Relaxed surfaces of Ti9Si12SSe2 (Pmmn)

Miller indices refer to the conventional cell with roughly a = 10.5 Å, b = 3.5 Å, c = 19.3 Å. A slab's termination, or an adsorbate's site, needn't be the most stable one. Unless it was free, the lattice is the bulk crystal's, which may come from another functional.

A (310) slab (10 S, 20 Se, 120 Si and 90 Ti atoms), relaxed in r2SCAN with the first 96 atoms held:
240
Lattice="14.931 0 0 0 19.336 0 0 0 25.9445" pbc="T T F"
Ti 9.945 7.785 11.045
Ti 2.48 11.551 11.045
Si 0.033 3.133 11.087
Si 5.009 3.125 11.086
Si 9.988 3.125 11.088
Ti 2.523 3.77 11.088
Ti 7.499 3.754 11.087
Ti 12.475 3.77 11.086
Ti 0.033 7.784 11.087
Ti 5.052 7.785 11.129
S 7.499 8.645 11.087
Se 2.524 8.705 11.089
Se 12.474 8.705 11.085
Se 5.008 10.631 11.085
Se 9.989 10.631 11.089
S 0.033 10.691 11.087
Ti 7.499 11.552 11.087
Ti 12.518 11.551 11.129
Ti 0.033 15.582 11.087
Ti 5.009 15.566 11.086
Ti 9.988 15.566 11.088
Si 2.522 16.211 11.088
Si 7.499 16.203 11.087
Si 12.475 16.211 11.086
Ti 1.266 1.008 12.331
Ti 6.243 1.003 12.331
Ti 11.221 1.008 12.332
Si 3.755 1.565 12.331
Si 8.732 1.565 12.332
Si 13.709 1.572 12.331
Si 6.243 5.738 12.331
Si 1.271 5.766 12.336
Si 3.759 5.769 12.336
Si 8.728 5.769 12.327
Si 11.216 5.766 12.327
Si 13.709 5.775 12.331
Si 1.262 13.567 12.327
Si 3.75 13.57 12.327
Si 6.243 13.561 12.331
Si 8.736 13.57 12.336
Si 11.225 13.567 12.336
Si 13.709 13.598 12.331
Si 1.267 17.771 12.332
Si 6.243 17.764 12.331
Si 11.22 17.771 12.331
Ti 3.755 18.328 12.332
Ti 8.731 18.328 12.331
Ti 13.709 18.333 12.331
Ti 7.435 7.785 13.533
Ti 14.9 11.551 13.533
Si 2.499 3.125 13.575
Si 7.477 3.125 13.576
Si 12.454 3.133 13.575
Ti 0.012 3.77 13.577
Ti 4.988 3.754 13.575
Ti 9.964 3.77 13.574
Ti 2.541 7.785 13.618
Ti 12.454 7.784 13.575
S 4.988 8.645 13.575
Se 0.013 8.705 13.578
Se 9.963 8.705 13.573
Se 2.498 10.631 13.573
Se 7.479 10.631 13.578
S 12.454 10.691 13.575
Ti 4.988 11.552 13.575
Ti 10.007 11.551 13.618
Ti 2.499 15.566 13.574
Ti 7.478 15.566 13.577
Ti 12.454 15.582 13.575
Si 0.012 16.211 13.576
Si 4.988 16.203 13.575
Si 9.964 16.211 13.575
Ti 3.733 1.003 14.82
Ti 8.71 1.008 14.82
Ti 13.686 1.008 14.819
Si 1.244 1.565 14.819
Si 6.222 1.565 14.82
Si 11.198 1.572 14.82
Si 3.733 5.738 14.82
Si 1.249 5.769 14.824
Si 6.217 5.769 14.815
Si 8.705 5.766 14.815
Si 11.198 5.775 14.82
Si 13.691 5.766 14.824
Si 1.24 13.57 14.815
Si 3.733 13.561 14.82
Si 6.226 13.57 14.824
Si 8.714 13.567 14.824
Si 11.198 13.598 14.82
Si 13.682 13.567 14.815
Si 3.733 17.764 14.82
Si 8.709 17.771 14.819
Si 13.687 17.771 14.82
Ti 1.245 18.328 14.82
Ti 6.221 18.328 14.819
Ti 11.198 18.333 14.82
Si 3.835 1.594 7.231
Si 8.81 1.586 7.231
Si 13.787 1.595 7.23
Si 1.344 17.75 7.231
Si 6.322 17.741 7.23
Si 11.3 17.742 7.231
Si 1.267 5.688 7.426
Si 3.755 5.694 7.442
Si 6.253 5.696 7.432
Si 8.724 5.699 7.439
Si 11.2 5.684 7.417
Si 13.687 5.687 7.435
Si 1.259 13.637 7.439
Si 6.222 13.649 7.435
Si 8.733 13.648 7.426
Si 11.221 13.642 7.442
Si 13.718 13.64 7.432
Si 3.735 13.652 7.417
Ti 1.301 0.942 7.488
Ti 6.276 0.933 7.488
Ti 11.255 0.935 7.488
Ti 3.789 18.401 7.488
Ti 8.766 18.394 7.488
Ti 13.742 18.403 7.488
Si 2.496 3.286 8.241
Si 7.47 3.282 8.236
Si 12.445 3.287 8.234
Si 4.98 16.049 8.234
Si 0.004 16.054 8.236
Si 9.961 16.05 8.241
Se 0.03 8.685 8.477
Se 5.015 8.69 8.482
Se 12.481 10.646 8.482
Se 7.496 10.651 8.477
Ti 0.015 3.683 8.615
Ti 4.997 3.682 8.622
Ti 9.968 3.665 8.615
S 9.971 8.638 8.624
S 2.505 10.698 8.624
Ti 2.502 15.671 8.615
Ti 7.481 15.653 8.615
Ti 12.463 15.654 8.622
Ti 2.524 7.766 8.712
Ti 12.415 7.762 8.702
Ti 4.949 11.574 8.702
Ti 9.989 11.57 8.712
Ti 7.547 7.791 8.784
Ti 0.081 11.545 8.784
Ti 3.812 0.973 9.839
Ti 8.789 0.97 9.84
Ti 13.767 0.978 9.839
Si 6.334 1.638 9.849
Si 11.313 1.642 9.85
Si 6.259 5.75 9.849
Si 11.224 5.74 9.842
Si 1.279 5.755 9.847
Si 3.758 13.596 9.842
Si 8.744 13.581 9.847
Si 13.724 13.586 9.849
Si 3.847 17.694 9.85
Si 13.799 17.698 9.849
Ti 1.323 18.366 9.84
Ti 6.302 18.358 9.839
Ti 11.277 18.363 9.839
Si 1.358 1.646 9.85
Si 8.738 5.72 9.859
Si 3.769 5.751 9.866
Si 13.71 5.75 9.856
Si 1.272 13.616 9.859
Si 6.245 13.586 9.856
Si 11.234 13.585 9.866
Si 8.823 17.69 9.85
Se 7.467 8.74 15.948
Se 0.001 10.596 15.948
Ti 2.475 3.733 16.049
Ti 7.451 3.746 16.047
Ti 12.43 3.745 16.048
Ti 0.04 7.795 16.021
Ti 4.944 7.797 15.957
Ti 9.956 7.805 16.019
S 2.501 8.698 15.955
Se 12.437 8.763 15.962
Se 4.971 10.573 15.962
S 9.967 10.638 15.955
Ti 2.49 11.531 16.019
Ti 7.505 11.541 16.021
Ti 12.409 11.539 15.957
Ti 4.965 15.591 16.048
Ti 9.941 15.603 16.049
Ti 14.916 15.59 16.047
Si 4.935 3.062 16.055
Si 9.911 3.068 16.054
Si 14.888 3.063 16.055
Si 2.446 16.268 16.054
Si 7.423 16.273 16.055
Si 12.401 16.274 16.055
Ti 1.235 1.05 17.273
Ti 6.213 1.052 17.274
Ti 11.189 1.054 17.273
Ti 3.723 18.282 17.273
Ti 8.701 18.286 17.273
Ti 13.679 18.284 17.274
Si 1.245 5.763 17.38
Si 3.716 5.795 17.369
Si 6.215 5.788 17.367
Si 8.7 5.795 17.375
Si 11.205 5.788 17.382
Si 13.685 5.779 17.376
Si 1.235 13.541 17.375
Si 3.74 13.548 17.382
Si 11.182 13.541 17.369
Si 13.68 13.548 17.367
Si 6.22 13.556 17.376
Si 8.711 13.573 17.38
Si 3.727 1.517 17.571
Si 8.704 1.522 17.57
Si 13.681 1.517 17.57
Si 1.238 17.814 17.57
Si 6.215 17.819 17.57
Si 11.193 17.819 17.571
Ti 2.431 7.987 18.128
Ti 9.896 11.349 18.128
Ti 12.512 7.947 18.219
Ti 7.459 7.953 18.215
Ti 5.046 11.389 18.219
Ti 14.925 11.383 18.215
Ti 4.927 3.747 18.411
Ti 9.905 3.747 18.413
Ti 14.883 3.737 18.417
Ti 2.44 15.589 18.413
Ti 7.418 15.599 18.417
Ti 12.393 15.589 18.411
S 0.01 8.625 18.523
S 7.475 10.711 18.523
Si 2.416 3.132 18.677
Si 7.39 3.135 18.674
Si 12.368 3.132 18.675
Se 4.969 8.616 18.7
Se 9.956 8.618 18.718
Se 2.491 10.718 18.718
Se 12.435 10.72 18.7
Si 4.902 16.204 18.675
Si 9.882 16.204 18.677
Si 14.856 16.201 18.674

A (013) slab (8 S, 16 Se, 96 Si and 72 Ti atoms), relaxed in r2SCAN:
192
Lattice="10.5108 0 0 0 22.0531 0 0 0 28.5607" pbc="T T F"
Si 2.628 19.999 7.328
Si 6.131 19.997 7.327
Si 9.635 19.997 7.327
Si 2.628 16.34 7.676
Si 6.146 16.34 7.674
Si 9.62 16.34 7.674
Ti 0.873 21.524 8.462
Ti 4.383 21.524 8.462
Ti 7.883 21.525 8.463
Ti 2.628 13.922 8.616
Ti 6.184 13.935 8.647
Ti 9.582 13.935 8.647
Ti 0.875 18.342 8.554
Ti 4.381 18.342 8.554
Ti 7.883 18.355 8.559
Se 0.832 12.19 9.245
Se 4.424 12.19 9.245
Si 0.871 15.757 9.24
Si 4.384 15.757 9.24
Si 7.883 15.793 9.261
Si 0.877 1.933 9.422
Si 4.379 1.933 9.422
Si 7.883 1.93 9.426
Se 6.046 8.383 9.381
Se 9.72 8.383 9.381
S 7.883 12.33 9.382
Si 2.628 20.184 9.639
Si 6.131 20.181 9.639
Si 9.635 20.181 9.639
Si 2.628 6.194 10.032
Si 6.124 6.168 9.982
Si 9.642 6.168 9.982
S 2.628 9.385 10.031
Si 2.628 17.956 10.419
Si 6.128 17.961 10.424
Si 9.638 17.961 10.424
Ti 2.628 3.653 10.627
Ti 6.129 3.673 10.604
Ti 9.637 3.673 10.604
Ti 2.628 0.444 10.792
Ti 6.133 0.438 10.785
Ti 9.633 0.438 10.785
Si 2.628 14.895 10.893
Si 6.129 14.931 10.914
Si 9.637 14.931 10.914
Ti 1.064 8.034 11.199
Ti 4.191 8.034 11.199
Ti 7.883 7.983 11.215
Ti 2.628 12.252 11.362
Ti 6.195 12.319 11.39
Ti 9.571 12.319 11.39
Ti 0.877 19.864 11.449
Ti 4.378 19.864 11.449
Si 0.899 5.468 11.504
Si 4.357 5.468 11.504
Si 7.883 5.491 11.506
Ti 7.883 19.869 11.451
Si 0.866 2.25 11.754
Si 4.389 2.25 11.754
Si 7.883 2.261 11.752
Ti 0.88 16.65 11.798
Ti 4.375 16.65 11.798
Ti 7.883 16.67 11.805
S 7.883 10.639 12.288
Se 0.823 10.589 12.358
Se 4.433 10.589 12.358
Si 0.877 14.031 12.391
Si 4.379 14.031 12.391
Si 7.883 14.078 12.412
Si 0.872 0.067 12.634
Si 4.384 0.067 12.634
Si 7.883 0.076 12.635
Si 2.628 18.533 12.747
Si 6.129 18.537 12.75
Si 9.637 18.537 12.75
Si 2.628 4.584 13.11
Si 6.117 4.625 13.093
Si 9.649 4.625 13.093
Se 6.104 8.023 13.052
Se 9.663 8.023 13.052
S 2.628 7.957 13.151
Si 2.628 16.341 13.642
Si 6.126 16.344 13.643
Si 9.641 16.344 13.643
Ti 2.628 1.992 13.656
Ti 6.135 2.018 13.663
Ti 9.631 2.018 13.663
Si 2.628 13.16 13.93
Si 6.138 13.183 13.933
Si 9.628 13.183 13.933
Ti 2.628 20.795 13.97
Ti 6.134 20.796 13.97
Ti 9.632 20.796 13.97
Ti 0.938 6.374 14.165
Ti 4.317 6.374 14.165
Ti 7.883 6.379 14.154
Ti 2.628 10.575 14.406
Ti 6.194 10.579 14.396
Ti 9.572 10.579 14.396
Si 0.883 3.771 14.628
Si 4.373 3.771 14.628
Si 7.883 3.794 14.631
Ti 0.879 18.21 14.59
Ti 4.377 18.21 14.59
Ti 7.883 18.212 14.591
Si 0.87 0.61 14.918
Si 4.385 0.61 14.918
Si 7.883 0.613 14.919
Ti 0.88 14.936 14.898
Ti 4.376 14.936 14.898
Ti 7.883 14.962 14.904
S 7.883 8.997 15.41
Se 0.848 8.931 15.509
Se 4.407 8.931 15.509
Si 0.861 12.329 15.467
Si 4.394 12.329 15.467
Si 7.883 12.369 15.45
Si 0.874 20.47 15.811
Si 4.382 20.47 15.811
Si 7.883 20.474 15.814
Si 2.628 16.878 15.925
Si 6.127 16.887 15.926
Si 9.639 16.887 15.926
Si 2.628 2.875 16.148
Si 6.132 2.923 16.17
Si 9.634 2.923 16.17
Se 6.078 6.364 16.202
Se 9.688 6.364 16.202
S 2.628 6.315 16.273
Ti 2.628 0.284 16.756
Ti 6.136 0.304 16.762
Ti 9.63 0.304 16.762
Si 2.628 14.693 16.809
Si 6.122 14.703 16.806
Si 9.645 14.703 16.806
Si 2.628 11.463 17.054
Si 6.154 11.486 17.057
Si 9.612 11.486 17.057
Ti 2.628 19.138 17.11
Ti 6.132 19.143 17.112
Ti 9.634 19.143 17.112
Ti 0.94 4.635 17.171
Ti 4.316 4.635 17.171
Ti 7.883 4.702 17.199
Ti 2.628 8.971 17.346
Ti 6.32 8.92 17.362
Ti 9.447 8.92 17.362
Si 0.874 2.022 17.646
Si 4.381 2.022 17.646
Si 7.883 2.058 17.668
Ti 0.877 16.516 17.776
Ti 4.378 16.516 17.776
Ti 7.883 16.51 17.769
Ti 7.883 13.301 17.934
Ti 0.874 13.281 17.956
Ti 4.381 13.281 17.956
Si 0.873 21.046 18.137
Si 4.382 21.046 18.137
Si 7.883 21.05 18.142
S 7.883 7.568 18.53
Si 7.883 10.759 18.529
Si 0.869 10.786 18.579
Si 4.387 10.786 18.579
Si 0.875 18.825 18.922
Si 4.38 18.825 18.922
Si 7.883 18.823 18.922
Si 2.628 15.024 19.135
Si 6.132 15.021 19.139
Si 9.634 15.021 19.139
S 2.628 4.623 19.178
Se 0.791 8.571 19.179
Se 4.464 8.571 19.179
Si 2.628 1.161 19.299
Si 6.126 1.196 19.321
Si 9.64 1.196 19.321
Se 6.087 4.764 19.316
Se 9.679 4.764 19.316
Ti 0.929 3.019 19.914
Ti 4.327 3.019 19.914
Ti 7.883 3.032 19.945
Ti 2.628 20.652 20.002
Ti 6.13 20.665 20.006
Ti 9.636 20.665 20.006
Ti 2.628 17.481 20.097
Ti 6.128 17.483 20.099
Ti 9.638 17.483 20.099
Si 0.891 0.613 20.886
Si 4.365 0.613 20.886
Si 7.883 0.613 20.885
Si 0.875 19.009 21.233
Si 4.38 19.009 21.233
Si 7.883 19.008 21.233

A (101) slab (4 S, 8 Se, 48 Si and 36 Ti atoms), relaxed in r2SCAN:
96
Lattice="3.5349 0 0 0 22.0081 0 0 0 32.5911" pbc="T T F"
Se 2.651 7.08 7.391
Si 2.651 10.55 7.524
Ti 2.651 18.385 7.566
Si 2.651 21.054 7.581
Si 2.651 2.535 8.122
Ti 2.651 13.071 8.19
Si 2.651 15.927 8.166
Si 0.884 19.831 8.499
Ti 0.884 8.633 8.6
Ti 0.884 0.543 9.036
Si 0.884 11.314 9.006
Ti 2.651 5.061 9.054
Si 0.884 14.686 9.093
Ti 0.884 17.407 9.617
Si 0.884 3.115 9.666
S 0.884 6.424 10.066
Ti 2.651 20.071 10.32
Se 2.651 8.872 10.571
Si 2.651 12.26 10.571
Si 2.651 0.789 10.86
Ti 2.651 14.919 11.01
Si 2.651 3.842 11.367
Si 2.651 17.749 11.459
Si 0.884 21.386 11.61
Ti 0.884 10.562 11.678
Ti 2.651 6.436 11.966
Si 0.884 13.196 12.025
Ti 0.884 2.09 12.236
Si 0.884 16.368 12.209
Ti 0.884 19.075 12.792
Si 0.884 4.653 12.9
Se 0.884 8.081 13.073
Ti 2.651 21.691 13.441
S 2.651 10.676 13.53
Si 2.651 14.028 13.537
Si 2.651 2.354 14.09
Ti 2.651 16.636 14.076
Si 2.651 5.461 14.462
Ti 0.884 12.248 14.518
Si 2.651 19.412 14.616
Si 0.884 0.966 14.799
Ti 2.651 8.06 15.044
Si 0.884 14.888 15.053
Si 0.884 18.026 15.339
Ti 0.884 3.709 15.391
Si 0.884 6.295 15.999
Ti 0.884 20.703 15.959
Se 0.884 9.718 16.065
Se 2.651 12.29 16.526
Ti 2.651 1.306 16.632
Si 2.651 15.713 16.593
Ti 2.651 18.299 17.2
Si 2.651 3.982 17.252
Si 2.651 7.12 17.538
Ti 0.884 13.948 17.547
Si 2.651 21.042 17.792
Si 0.884 2.596 17.975
Ti 2.651 9.76 18.073
Si 0.884 16.547 18.129
Ti 0.884 5.372 18.515
Si 0.884 19.654 18.501
Si 0.884 7.98 19.054
S 0.884 11.332 19.061
Ti 0.884 0.317 19.15
Se 2.651 13.927 19.518
Si 2.651 17.356 19.692
Ti 2.651 2.933 19.8
Si 2.651 5.641 20.382
Ti 2.651 19.919 20.356
Si 2.651 8.813 20.566
Ti 0.884 15.572 20.626
Ti 2.651 11.446 20.913
Si 2.651 0.622 20.981
Si 0.884 4.259 21.132
Si 0.884 18.166 21.224
Ti 0.884 7.089 21.581
Si 0.884 21.22 21.731
Si 0.884 9.748 22.021
Se 0.884 13.136 22.02
Ti 0.884 1.937 22.271
S 2.651 15.584 22.525
Si 2.651 18.893 22.925
Ti 2.651 4.601 22.975
Si 2.651 7.322 23.498
Ti 0.884 16.947 23.537
Si 2.651 10.694 23.585
Ti 2.651 21.465 23.555
Ti 2.651 13.375 23.991
Si 2.651 2.177 24.092
Si 0.884 6.081 24.425
Ti 0.884 8.937 24.401
Si 0.884 19.473 24.469
Si 0.884 0.954 25.01
Ti 0.884 3.623 25.025
Si 0.884 11.458 25.067
Se 0.884 14.928 25.201
